Relaxed structures from a DFT study of these cases:
- W on In's site with added H near the interface of amorphous Al2O3 on bixbyite In2O3(001)
- W on In's site near the interface of amorphous Al2O3 on bixbyite In2O3(001)

They can include metastable forms and reference structures, such as a clean host or a free molecule. Learned potentials proposed many of the starting structures, and made any amorphous part.

A periodic cell (Al44HIn47O138W, charge +4), relaxed in HSE06:
231
Lattice="10.1571 0 0 0 10.1571 0 0 0 26.5713" pbc="T T T"
O 1.581 1.075 0.006
O 6.951 1.124 -0.001
O 9.599 3.148 0.027
O 6.525 3.939 0.209
O 1.967 4.531 0.202
O 3.878 9.423 0.357
In 2.671 7.721 0.872
In 0.09 4.947 0.965
In 7.889 2.646 1.147
In 5.296 5.378 1.143
In 7.591 7.718 1.126
In 0.213 9.793 1.071
In 2.714 2.795 1.15
In 5.284 0.529 1.253
O 1.174 6.383 2.12
O 9.316 1.194 2.171
O 4.187 4.019 2.223
O 6.315 9.066 2.186
O 3.981 6.763 2.284
O 1.707 9.118 2.429
O 3.668 1.32 2.545
O 8.786 4.11 2.49
O 6.745 6.298 2.502
O 9.05 8.626 2.502
O 6.505 1.686 2.684
O 1.419 3.57 2.663
In 2.639 5.217 3.236
In 7.822 0.09 3.328
In 10.003 2.663 3.63
In 0.495 7.716 3.591
In 5.471 7.707 3.596
In 4.893 2.679 3.705
In 2.653 0.138 3.924
In 7.79 5.207 3.98
O 4.02 8.732 4.747
O 1.345 1.668 4.826
O 6.411 3.699 4.804
O 9.129 6.766 4.784
O 3.639 4.155 4.9
O 1.753 6.33 4.865
O 8.748 1.243 4.958
O 6.79 9.198 4.959
O 6.321 6.463 5.237
O 1.26 9.059 5.233
O 4.091 1.375 5.3
O 9.195 3.994 5.275
In 0.181 0.436 6.149
In 7.723 2.699 6.123
In 7.802 7.753 6.109
In 5.201 10.006 6.132
In 2.65 2.733 6.164
In 5.193 4.925 6.171
In 0.185 5.553 6.152
In 2.716 7.749 6.16
O 6.417 1.292 7.235
O 1.24 4.032 7.224
O 4.151 6.478 7.234
O 9.089 9.198 7.237
O 6.805 4.087 7.527
O 8.726 6.409 7.523
O 1.601 1.28 7.581
O 3.999 3.696 7.639
O 1.371 6.806 7.611
O 3.745 9.221 7.556
O 8.928 1.508 7.872
O 6.587 8.997 7.883
In 2.699 5.266 8.42
W 7.75 0.184 8.454
In 5.541 2.778 8.711
In 9.996 7.756 8.677
In 0.531 2.732 8.793
In 4.84 7.814 8.808
In 7.763 5.247 9.03
In 2.652 0.187 9.062
O 6.913 1.188 9.773
O 9.123 3.685 9.838
O 6.422 6.829 9.83
O 1.22 8.824 9.85
O 8.583 9.401 9.795
O 4.056 1.792 9.886
O 1.723 4.173 9.976
O 3.631 6.418 9.995
O 6.377 4.034 10.282
O 9.207 6.477 10.253
O 4.009 9.204 10.337
O 1.309 1.415 10.361
In 7.812 2.785 11.313
In 0.161 4.933 11.292
In 5.245 5.615 11.311
In 7.803 7.658 11.321
In 2.62 7.84 11.305
In 5.024 0.64 11.356
In 2.679 2.785 11.358
In 0.197 10.079 11.371
O 6.235 9.126 11.912
H 5.524 8.472 11.972
O 4.145 4.089 12.227
O 1.225 6.489 12.294
O 9.174 1.43 12.354
O 6.413 1.742 12.524
O 9.06 8.819 12.522
O 8.753 4.199 12.621
O 6.766 6.375 12.627
O 1.715 9.252 12.615
O 1.356 3.747 12.744
O 4.059 6.967 12.709
O 3.585 1.391 12.843
In 7.695 0.152 13.421
In 2.675 5.369 13.475
In 4.906 2.801 13.878
In 9.989 2.845 13.93
In 0.44 7.766 13.881
In 7.864 5.353 14.194
In 2.446 0.19 14.321
In 5.293 7.625 14.29
O 6.912 8.906 14.731
O 8.88 7.048 14.835
O 3.807 4.35 14.859
O 4.056 9.121 15.046
O 5.753 1.265 15.123
O 1.006 1.647 15.131
O 6.699 3.567 15.051
O 1.933 6.621 15.081
O 8.601 1.141 15.156
O 0.86 9.278 15.196
O 6.079 6.061 15.336
O 9.316 4.22 15.354
Al 7.197 1.998 15.786
Al 7.979 8.144 15.902
Al 4.698 0.245 16.086
Al 10.035 0.3 16.093
O 3.279 1.269 16.23
Al 6.085 4.652 16.345
O 1.597 3.963 16.444
Al 3.201 4.706 16.467
Al 1.837 2.155 16.776
Al 10.152 4.746 16.808
Al 1.742 7.103 16.785
O 9.083 9.108 16.901
O 4.698 3.931 17.187
O 0.137 6.46 17.252
O 7.021 7.615 17.281
O 7.526 4.846 17.412
O 7.292 2.096 17.53
O 3.078 6.115 17.538
O 5.64 9.992 17.476
O 0.574 1.121 17.559
O 1.452 8.497 17.87
Al 9.827 8.159 18.302
O 9.785 3.918 18.408
Al 7.481 6.324 18.369
Al 5.872 8.426 18.437
O 2.419 2.849 18.496
Al 8.022 3.425 18.503
Al 6.512 0.859 18.707
Al 4.158 3.164 18.696
O 4.177 8.18 18.829
O 5.946 6.473 19.186
Al 2.575 8.736 19.213
Al 0.729 0.717 19.305
Al 3.846 6.407 19.33
O 4.975 1.744 19.386
O 8.771 6.998 19.392
Al 1.104 3.582 19.522
O 6.835 9.419 19.528
O 9.748 9.511 19.593
O 2.422 0.243 19.731
O 6.86 3.893 19.708
O 4.21 4.572 19.727
O 7.704 1.472 19.982
O 2.213 7.226 20.037
O 0.289 2.17 20.237
Al 5.92 5.281 20.614
Al 8.228 9.866 20.642
O 1.841 4.717 20.651
Al 3.951 0.97 20.803
Al 6.521 2.563 20.951
O 4.421 6.389 21.165
Al 8.517 6.84 21.219
Al 1.573 6.33 21.412
O 3.102 2.408 21.519
Al 3.642 4.188 21.526
O 5.579 1.21 21.745
Al 9.359 2.286 21.695
O 7.287 5.718 21.659
O 5.459 3.934 21.803
O 7.857 8.416 21.773
O 3.743 9.493 21.771
O 10.023 6.188 21.918
O 9.166 0.539 22.022
O 7.819 2.985 22.09
Al 4.031 7.734 22.219
O 0.255 3.408 22.598
O 2.382 7.3 22.711
O 1.48 0.935 22.963
Al 1.926 2.794 22.956
Al 6.936 4.221 23.098
O 2.853 4.429 23.106
Al 2.933 10.142 23.2
Al 9.978 5.006 23.348
Al 6.94 8.327 23.343
Al 10.155 0.04 23.404
Al 5.722 1.183 23.497
O 5.233 7.753 23.52
O 0.141 8.536 23.938
O 6.892 10.029 24.005
O 4.094 0.916 24.126
O 8.449 4.721 24.112
O 6.183 2.722 24.183
O 6.132 5.392 24.162
O 7.972 7.42 24.418
Al 1.771 7.622 24.447
O 0.913 5.849 24.483
O 2.538 9.27 24.621
O 1.712 2.997 24.724
O 9.483 1.002 24.793
Al 4.875 6.374 24.901
Al 2.443 4.775 25.033
Al 7.526 5.844 25.202
O 3.164 6.772 25.345
Al 7.918 0.324 25.399
Al 9.476 7.785 25.394
Al 0.464 2.164 25.612
Al 5.337 3.213 25.644
O 4.24 4.609 25.595
Al 3.227 0.408 25.746
O 6.085 6.742 26.287
O 0.891 8.054 26.332
O 8.626 9.13 26.343
O 4.239 1.943 26.449
O 8.816 6.333 26.511

A periodic cell (Al44HIn47O138W, charge +4), relaxed in HSE06:
231
Lattice="10.1571 0 0 0 10.1571 0 0 0 26.5713" pbc="T T T"
O 1.586 1.073 0.009
O 6.953 1.124 0
O 9.604 3.15 0.026
O 6.531 3.941 0.208
O 1.972 4.53 0.205
O 3.883 9.421 0.361
In 2.676 7.717 0.874
In 0.096 4.949 0.966
In 7.896 2.646 1.145
In 5.302 5.377 1.147
In 7.597 7.717 1.129
In 0.221 9.79 1.071
In 2.723 2.796 1.153
In 5.29 0.527 1.256
O 1.183 6.381 2.126
O 9.325 1.193 2.162
O 4.196 4.018 2.23
O 6.322 9.065 2.192
O 3.989 6.762 2.289
O 1.716 9.118 2.433
O 8.794 4.11 2.489
O 6.753 6.297 2.505
O 9.059 8.624 2.506
O 3.68 1.32 2.55
O 6.515 1.687 2.683
O 1.43 3.572 2.666
In 2.65 5.216 3.244
In 7.834 0.091 3.328
In 10.014 2.661 3.625
In 0.508 7.718 3.596
In 5.48 7.702 3.601
In 4.908 2.678 3.71
In 2.67 0.135 3.927
In 7.803 5.207 3.98
O 1.369 1.676 4.824
O 6.427 3.699 4.809
O 9.143 6.768 4.789
O 4.035 8.728 4.759
O 8.765 1.248 4.94
O 3.657 4.153 4.912
O 1.768 6.332 4.871
O 6.805 9.197 4.965
O 6.332 6.457 5.241
O 1.282 9.062 5.239
O 4.113 1.371 5.307
O 9.214 4.003 5.271
In 0.209 0.455 6.141
In 7.75 2.708 6.122
In 7.81 7.746 6.11
In 5.215 9.998 6.138
In 2.673 2.728 6.176
In 5.21 4.917 6.186
In 0.2 5.557 6.157
In 2.732 7.746 6.173
O 6.445 1.283 7.236
O 1.257 4.033 7.225
O 4.168 6.475 7.245
O 9.114 9.212 7.223
O 6.816 4.076 7.537
O 8.734 6.421 7.534
O 1.638 1.279 7.588
O 1.378 6.806 7.616
O 3.776 9.216 7.582
O 4.018 3.682 7.661
O 8.979 1.54 7.788
O 6.624 8.995 7.889
W 7.804 0.198 8.388
In 2.711 5.262 8.422
In 5.557 2.761 8.744
In 10.005 7.757 8.694
In 0.537 2.729 8.789
In 4.864 7.814 8.835
In 7.762 5.249 9.034
In 2.676 0.183 9.078
O 7.028 1.232 9.736
O 9.126 3.684 9.843
O 8.652 9.459 9.761
O 4.085 1.761 9.93
O 6.432 6.824 9.857
O 1.249 8.812 9.851
O 1.725 4.172 9.975
O 3.633 6.417 9.992
O 6.37 4.053 10.29
O 9.202 6.474 10.262
O 1.318 1.41 10.362
O 4.023 9.187 10.384
H 7.091 9.9 10.954
In 7.79 2.79 11.316
In 0.153 4.92 11.294
In 5.214 5.62 11.319
In 2.624 7.819 11.325
In 2.673 2.789 11.355
In 7.807 7.591 11.391
In 0.217 10.063 11.37
In 4.921 0.588 11.487
O 6.616 9.415 11.654
O 4.127 4.078 12.229
O 9.17 1.425 12.348
O 1.205 6.473 12.297
O 6.36 1.795 12.534
O 9.124 8.771 12.526
O 8.728 4.207 12.628
O 1.738 9.251 12.619
O 1.335 3.73 12.743
O 6.709 6.392 12.677
O 3.998 6.898 12.728
O 3.539 1.399 12.892
In 7.733 0.164 13.405
In 2.642 5.347 13.491
In 4.903 2.818 13.884
In 9.976 2.838 13.936
In 0.43 7.75 13.886
In 7.849 5.337 14.225
In 5.286 7.599 14.222
In 2.425 0.173 14.348
O 6.905 8.895 14.66
O 8.859 7.037 14.842
O 3.786 4.336 14.87
O 4.07 9.115 15.007
O 5.733 1.27 15.132
O 0.986 1.64 15.144
O 6.687 3.571 15.069
O 1.905 6.606 15.094
O 8.585 1.142 15.158
O 0.834 9.269 15.201
O 6.053 6.063 15.346
O 9.308 4.208 15.363
Al 7.178 1.994 15.792
Al 7.947 8.148 15.882
Al 4.689 0.229 16.077
Al 10.017 0.296 16.099
O 3.254 1.23 16.247
Al 6.066 4.657 16.358
O 1.583 3.951 16.455
Al 3.186 4.697 16.478
Al 1.824 2.141 16.787
Al 10.14 4.737 16.817
Al 1.721 7.088 16.796
O 9.053 9.106 16.893
O 4.684 3.924 17.196
O 0.116 6.45 17.26
O 7.004 7.615 17.271
O 7.515 4.843 17.415
O 7.283 2.089 17.535
O 3.058 6.105 17.548
O 5.636 9.984 17.467
O 0.556 1.113 17.568
O 1.431 8.49 17.87
Al 9.803 8.16 18.298
O 9.772 3.911 18.417
Al 7.47 6.327 18.362
Al 5.857 8.421 18.432
O 2.408 2.84 18.504
Al 8.009 3.421 18.505
Al 6.499 0.851 18.707
Al 4.147 3.155 18.704
O 4.162 8.176 18.822
O 5.933 6.466 19.178
Al 2.56 8.731 19.21
Al 0.714 0.711 19.313
Al 3.836 6.404 19.332
O 4.961 1.731 19.386
O 8.754 6.999 19.391
Al 1.094 3.576 19.529
O 6.819 9.41 19.528
O 9.73 9.507 19.592
O 2.407 0.235 19.737
O 6.845 3.883 19.709
O 4.199 4.566 19.733
O 7.689 1.462 19.985
O 2.205 7.222 20.039
O 0.28 2.165 20.245
Al 5.911 5.276 20.611
Al 8.213 9.862 20.644
O 1.831 4.713 20.655
Al 3.942 0.963 20.806
Al 6.515 2.557 20.956
O 4.418 6.391 21.163
Al 8.509 6.837 21.218
Al 1.566 6.327 21.414
O 3.096 2.403 21.521
Al 3.636 4.182 21.529
O 5.571 1.206 21.748
Al 9.355 2.282 21.704
O 7.28 5.713 21.655
O 5.453 3.931 21.806
O 7.847 8.412 21.775
O 3.738 9.49 21.775
O 10.015 6.187 21.919
O 9.159 0.534 22.026
O 7.814 2.983 22.09
Al 4.027 7.732 22.22
O 0.251 3.404 22.605
O 2.378 7.296 22.714
O 1.476 0.931 22.966
Al 1.923 2.79 22.959
Al 6.932 4.221 23.097
O 2.851 4.426 23.108
Al 2.93 10.14 23.205
Al 6.936 8.325 23.347
Al 10.152 0.036 23.406
Al 9.975 5.005 23.35
Al 5.719 1.181 23.5
O 5.228 7.751 23.523
O 0.141 8.532 23.942
O 6.889 10.027 24.009
O 4.091 0.914 24.13
O 8.446 4.72 24.112
O 6.182 2.72 24.184
O 6.13 5.392 24.163
O 7.97 7.418 24.421
Al 1.77 7.619 24.45
O 0.912 5.845 24.486
O 2.538 9.266 24.626
O 1.716 2.993 24.728
O 9.484 0.999 24.796
Al 4.875 6.373 24.904
Al 2.443 4.771 25.034
Al 7.524 5.841 25.205
O 3.164 6.77 25.349
Al 7.919 0.322 25.401
Al 9.475 7.782 25.396
Al 0.467 2.16 25.615
Al 5.339 3.213 25.646
O 4.241 4.607 25.597
Al 3.229 0.406 25.75
O 6.085 6.741 26.29
O 0.892 8.05 26.336
O 8.626 9.127 26.345
O 4.243 1.942 26.452
O 8.817 6.331 26.512

A periodic cell (Al44HIn47O138W, charge +3, net moment 1 μB), relaxed in HSE06:
231
Lattice="10.1571 0 0 0 10.1571 0 0 0 26.5713" pbc="T T T"
O 1.578 1.078 0.005
O 9.591 3.152 0.027
O 6.517 3.942 0.212
O 1.96 4.519 0.198
O 3.876 9.423 0.357
In 2.667 7.724 0.893
In 0.094 4.937 0.993
In 7.597 7.717 1.139
In 0.212 9.797 1.083
In 7.885 2.647 1.157
In 2.714 2.796 1.167
In 5.306 5.383 1.169
In 5.28 0.529 1.26
O 1.18 6.389 2.125
O 9.312 1.199 2.167
O 4.185 4.02 2.229
O 6.316 9.066 2.179
O 3.987 6.764 2.294
O 1.71 9.121 2.429
O 3.662 1.322 2.546
O 8.778 4.113 2.496
O 6.752 6.301 2.511
O 9.056 8.629 2.501
O 6.5 1.687 2.679
O 1.403 3.585 2.66
In 7.821 0.093 3.34
In 2.641 5.22 3.261
In 0.495 7.718 3.61
In 5.483 7.716 3.62
In 4.893 2.677 3.723
In 9.998 2.666 3.651
In 2.656 0.139 3.945
In 7.79 5.209 4.006
O 1.343 1.674 4.831
O 6.413 3.697 4.807
O 9.123 6.771 4.789
O 4.019 8.729 4.755
O 8.75 1.252 4.947
O 3.641 4.15 4.906
O 1.746 6.333 4.875
O 6.781 9.19 4.939
O 6.323 6.461 5.245
O 1.264 9.069 5.225
O 4.083 1.364 5.295
O 9.194 3.997 5.283
In 7.725 2.692 6.147
In 7.796 7.766 6.136
In 0.172 0.44 6.164
In 2.654 2.726 6.186
In 5.198 4.921 6.192
In 0.172 5.563 6.181
In 2.706 7.756 6.181
In 5.211 10.005 6.155
O 6.402 1.315 7.199
O 1.24 4.032 7.228
O 4.143 6.477 7.233
O 9.101 9.18 7.194
O 6.805 4.103 7.529
O 8.724 6.398 7.529
O 1.615 1.278 7.578
O 4.005 3.695 7.646
O 1.358 6.811 7.624
O 3.726 9.223 7.554
O 8.951 1.531 7.892
O 6.552 8.969 7.88
W 7.75 0.18 8.427
In 2.694 5.266 8.431
In 5.555 2.757 8.717
In 9.975 7.785 8.697
In 0.517 2.719 8.793
In 4.853 7.821 8.801
In 7.765 5.247 9.041
In 2.656 0.186 9.073
O 6.839 1.243 9.784
O 9.121 3.685 9.844
O 6.422 6.825 9.835
O 8.658 9.293 9.79
O 4.009 1.802 9.886
O 1.279 8.807 9.852
O 1.719 4.165 9.98
O 3.638 6.417 9.992
O 6.374 4.05 10.292
O 9.212 6.453 10.267
O 4.046 9.204 10.34
O 1.281 1.404 10.361
In 5.086 0.668 11.293
In 7.806 2.756 11.279
In 0.156 4.924 11.293
In 5.254 5.616 11.306
In 7.813 7.695 11.277
In 2.631 7.844 11.298
In 0.161 10.045 11.324
In 2.669 2.765 11.357
H 5.504 8.503 11.891
O 6.237 9.133 11.929
O 4.141 4.088 12.222
O 9.173 1.416 12.349
O 1.23 6.481 12.299
O 6.421 1.751 12.548
O 8.743 4.179 12.621
O 6.771 6.412 12.63
O 9.06 8.809 12.55
O 1.696 9.245 12.611
O 1.355 3.736 12.748
O 4.054 6.96 12.7
O 3.6 1.382 12.834
In 7.706 0.156 13.42
In 2.685 5.359 13.456
In 4.911 2.792 13.859
In 9.981 2.83 13.916
In 0.444 7.766 13.868
In 7.872 5.356 14.174
In 5.338 7.637 14.226
In 2.46 0.177 14.292
O 6.928 8.922 14.743
O 8.894 7.038 14.848
O 3.823 4.352 14.851
O 6.705 3.573 15.049
O 4.077 9.117 15.024
O 5.758 1.274 15.135
O 1.014 1.632 15.121
O 1.941 6.585 15.094
O 8.613 1.143 15.163
O 0.897 9.25 15.221
O 6.09 6.081 15.327
O 9.321 4.213 15.352
Al 7.206 2.006 15.782
Al 7.986 8.139 15.901
Al 4.705 0.238 16.073
Al 10.053 0.29 16.082
O 3.285 1.258 16.237
Al 6.076 4.664 16.321
O 1.607 3.959 16.446
Al 3.196 4.736 16.443
Al 1.846 2.149 16.761
Al 0.007 4.752 16.792
Al 1.742 7.121 16.775
O 9.091 9.105 16.899
O 4.691 3.953 17.182
O 0.143 6.465 17.257
O 7.024 7.624 17.285
O 7.512 4.854 17.405
O 7.298 2.097 17.532
O 3.074 6.128 17.544
O 5.635 9.995 17.479
O 0.58 1.12 17.552
O 1.453 8.501 17.882
Al 9.829 8.156 18.299
O 9.783 3.926 18.397
Al 7.476 6.328 18.366
Al 5.87 8.432 18.431
O 2.417 2.84 18.498
Al 8.018 3.443 18.483
Al 6.513 0.861 18.704
Al 4.154 3.168 18.679
O 4.178 8.183 18.838
O 5.943 6.471 19.187
Al 2.576 8.736 19.221
Al 0.729 0.717 19.295
Al 3.844 6.407 19.324
O 4.978 1.754 19.386
O 8.767 6.996 19.393
Al 1.099 3.581 19.508
O 6.833 9.418 19.527
O 9.747 9.511 19.592
O 2.422 0.244 19.736
O 6.869 3.892 19.708
O 4.209 4.569 19.724
O 7.699 1.463 19.993
O 2.215 7.228 20.048
O 0.283 2.17 20.228
O 1.834 4.716 20.64
Al 5.918 5.278 20.61
Al 8.226 9.864 20.64
Al 3.947 0.972 20.799
Al 6.516 2.561 20.947
O 4.416 6.384 21.166
Al 8.515 6.838 21.217
Al 1.575 6.324 21.418
O 3.098 2.407 21.518
Al 3.637 4.187 21.516
O 5.572 1.21 21.746
Al 9.35 2.284 21.683
O 7.284 5.717 21.658
O 5.455 3.932 21.799
O 7.855 8.414 21.774
O 3.741 9.492 21.772
O 10.021 6.187 21.918
O 9.165 0.538 22.022
O 7.811 2.982 22.092
Al 4.028 7.731 22.22
O 0.245 3.406 22.588
O 2.379 7.301 22.718
Al 1.917 2.795 22.947
O 1.479 0.934 22.958
Al 6.931 4.22 23.099
O 2.839 4.433 23.091
Al 2.933 10.143 23.2
Al 9.975 5.003 23.348
Al 6.938 8.326 23.345
Al 10.154 0.043 23.407
Al 5.721 1.185 23.498
O 5.231 7.754 23.52
O 0.137 8.538 23.94
O 6.892 10.03 24.005
O 4.093 0.916 24.127
O 8.446 4.721 24.112
O 6.178 2.725 24.184
O 6.132 5.395 24.16
O 7.97 7.42 24.421
O 0.912 5.846 24.481
Al 1.769 7.624 24.459
O 2.535 9.274 24.621
O 1.703 2.998 24.714
O 9.482 1.007 24.792
Al 4.87 6.363 24.91
Al 2.435 4.772 25.033
Al 7.523 5.845 25.209
O 3.162 6.772 25.349
Al 7.918 0.327 25.402
Al 9.474 7.786 25.4
Al 0.461 2.169 25.617
Al 5.331 3.213 25.649
O 4.231 4.603 25.576
Al 3.223 0.411 25.751
O 6.081 6.734 26.29
O 0.894 8.051 26.326
O 8.626 9.133 26.344
O 4.233 1.945 26.45
O 8.816 6.334 26.514
O 6.944 1.131 26.565

A periodic cell (Al44HIn47O138W, charge +2), relaxed in HSE06:
231
Lattice="10.1571 0 0 0 10.1571 0 0 0 26.5713" pbc="T T T"
O 1.571 1.078 0.005
O 9.584 3.156 0.021
O 6.508 3.937 0.206
O 1.955 4.506 0.206
O 3.854 9.422 0.361
In 2.659 7.716 0.906
In 0.09 4.929 1.006
In 7.878 2.641 1.148
In 7.593 7.704 1.131
In 0.207 9.788 1.08
In 2.709 2.787 1.183
In 5.298 5.372 1.172
In 5.268 0.524 1.255
O 9.308 1.192 2.143
O 1.174 6.384 2.134
O 6.303 9.051 2.134
O 4.183 4.008 2.244
O 3.981 6.749 2.293
O 1.696 9.117 2.444
O 8.766 4.099 2.494
O 6.752 6.284 2.501
O 9.052 8.617 2.484
O 3.647 1.312 2.557
O 6.486 1.681 2.657
O 1.39 3.579 2.668
In 7.813 0.085 3.314
In 2.637 5.207 3.278
In 0.477 7.718 3.622
In 5.483 7.707 3.604
In 9.985 2.648 3.658
In 4.895 2.654 3.739
In 2.631 0.136 3.968
In 7.772 5.181 4.014
O 3.988 8.701 4.739
O 6.424 3.64 4.841
O 9.107 6.767 4.796
O 6.764 9.155 4.845
O 8.73 1.24 4.906
O 1.334 1.67 4.852
O 3.641 4.123 4.92
O 1.733 6.33 4.873
O 6.306 6.41 5.215
O 4.091 1.329 5.3
O 9.196 3.996 5.273
O 1.212 9.073 5.262
In 7.755 7.733 6.128
In 5.208 9.936 6.129
In 0.132 0.472 6.213
In 2.67 2.698 6.213
In 7.769 2.679 6.205
In 5.203 4.884 6.213
In 0.17 5.551 6.184
In 2.684 7.75 6.189
O 6.391 1.214 7.24
O 1.253 4.031 7.219
O 4.126 6.451 7.213
O 9.031 9.209 7.296
O 6.804 4.091 7.55
O 8.742 6.377 7.532
O 3.697 9.211 7.545
O 1.646 1.288 7.596
O 1.35 6.81 7.63
O 6.565 8.782 7.597
O 8.982 1.57 7.727
O 4.026 3.654 7.681
In 2.7 5.248 8.425
W 7.64 0.137 8.451
In 9.962 7.747 8.707
In 0.465 2.727 8.773
In 5.598 2.77 8.804
In 4.855 7.84 8.765
In 2.666 0.197 9.081
In 7.754 5.289 9.068
H 6.151 9.991 9.246
O 7.268 1.586 9.656
O 6.392 6.872 9.822
O 8.404 9.379 9.817
O 4.125 1.727 9.949
O 9.161 3.794 9.852
O 1.162 8.848 9.868
O 1.726 4.17 9.977
O 3.606 6.431 9.961
O 1.303 1.431 10.348
O 6.378 4.135 10.31
O 9.163 6.553 10.313
O 3.956 9.167 10.329
In 2.701 2.771 11.336
In 7.832 2.829 11.301
In 0.16 4.968 11.299
In 5.215 5.656 11.291
In 2.615 7.826 11.306
In 7.662 7.791 11.319
In 5.024 0.486 11.449
In 0.194 10.121 11.377
O 4.142 4.083 12.178
O 6.253 9.169 12.205
O 9.187 1.452 12.376
O 1.208 6.497 12.383
O 6.391 1.822 12.488
O 9.072 8.849 12.509
O 8.775 4.213 12.64
O 6.764 6.389 12.621
O 1.702 9.259 12.618
O 1.367 3.738 12.734
O 3.998 6.905 12.689
O 3.582 1.367 12.847
In 7.644 0.19 13.403
In 2.723 5.327 13.451
In 4.941 2.791 13.826
In 0.344 7.852 13.785
In 10.016 2.827 13.935
In 5.468 7.754 13.98
In 7.869 5.357 14.186
In 2.503 0.149 14.321
O 3.836 4.258 14.822
O 8.915 7.039 14.849
O 6.986 8.971 14.82
O 4.148 9.128 14.948
O 5.812 1.28 15.114
O 1.052 1.575 15.113
O 6.721 3.598 15.053
O 8.653 1.164 15.164
O 6.092 6.145 15.266
O 2.229 6.328 15.332
O 0.958 9.149 15.26
O 9.344 4.214 15.358
Al 7.244 2.034 15.779
Al 7.999 8.127 15.93
Al 4.768 0.216 16.04
Al 10.09 0.267 16.076
O 3.329 1.214 16.254
Al 6.038 4.729 16.273
Al 3.127 4.905 16.33
O 1.622 3.926 16.463
Al 1.903 2.14 16.767
Al 0.045 4.749 16.788
Al 1.772 7.12 16.857
O 9.121 9.1 16.909
O 4.658 4.06 17.155
O 0.151 6.472 17.251
O 7.047 7.623 17.32
O 7.485 4.873 17.388
O 0.615 1.109 17.543
O 7.31 2.103 17.534
O 5.645 9.987 17.486
O 3.034 6.109 17.702
O 1.461 8.507 17.938
Al 9.834 8.162 18.319
O 9.783 3.942 18.393
Al 7.482 6.321 18.387
O 2.429 2.818 18.522
Al 8.013 3.475 18.453
Al 5.875 8.426 18.453
Al 4.157 3.221 18.628
Al 6.515 0.868 18.701
O 4.187 8.189 18.89
O 5.966 6.494 19.23
Al 0.74 0.726 19.287
Al 2.589 8.747 19.273
O 4.992 1.799 19.376
Al 3.82 6.4 19.361
O 8.786 6.988 19.41
Al 1.109 3.587 19.494
O 6.833 9.427 19.54
O 9.748 9.525 19.601
O 6.899 3.913 19.715
O 4.232 4.566 19.745
O 2.431 0.263 19.757
O 7.701 1.462 20.005
O 2.212 7.263 20.121
O 0.285 2.178 20.221
O 1.838 4.724 20.635
Al 5.923 5.28 20.618
Al 8.226 9.87 20.642
Al 3.944 0.997 20.783
Al 6.514 2.565 20.933
O 4.405 6.367 21.196
Al 8.518 6.834 21.228
O 3.099 2.414 21.537
Al 3.645 4.192 21.519
Al 1.576 6.314 21.453
O 5.564 1.214 21.738
Al 9.339 2.285 21.665
O 7.284 5.718 21.682
O 5.463 3.93 21.808
O 7.859 8.412 21.78
O 3.74 9.491 21.776
O 10.019 6.18 21.941
O 9.165 0.541 22.026
O 7.804 2.977 22.095
Al 4.016 7.732 22.227
O 0.235 3.403 22.587
O 2.38 7.295 22.754
Al 1.908 2.799 22.941
O 1.476 0.935 22.962
Al 6.927 4.218 23.096
O 2.823 4.446 23.088
Al 2.932 10.148 23.198
Al 6.934 8.319 23.343
Al 10.152 0.044 23.407
Al 9.967 4.993 23.36
Al 5.718 1.183 23.488
O 5.225 7.751 23.526
O 0.131 8.539 23.945
O 6.888 10.026 23.998
O 4.095 0.912 24.131
O 8.438 4.71 24.122
O 6.172 2.718 24.184
O 6.123 5.387 24.164
O 7.963 7.41 24.42
O 0.901 5.84 24.498
Al 1.767 7.629 24.478
O 2.527 9.28 24.622
O 1.696 2.998 24.711
O 9.478 1.006 24.795
Al 4.862 6.359 24.911
Al 2.424 4.767 25.038
Al 7.514 5.835 25.212
Al 7.912 0.322 25.396
O 3.158 6.774 25.371
Al 9.466 7.778 25.396
Al 0.456 2.169 25.617
Al 5.322 3.207 25.644
O 4.22 4.596 25.571
Al 3.214 0.411 25.751
O 6.074 6.723 26.289
O 0.89 8.046 26.327
O 8.621 9.127 26.335
O 4.223 1.943 26.453
O 8.812 6.327 26.512
O 6.935 1.129 26.552
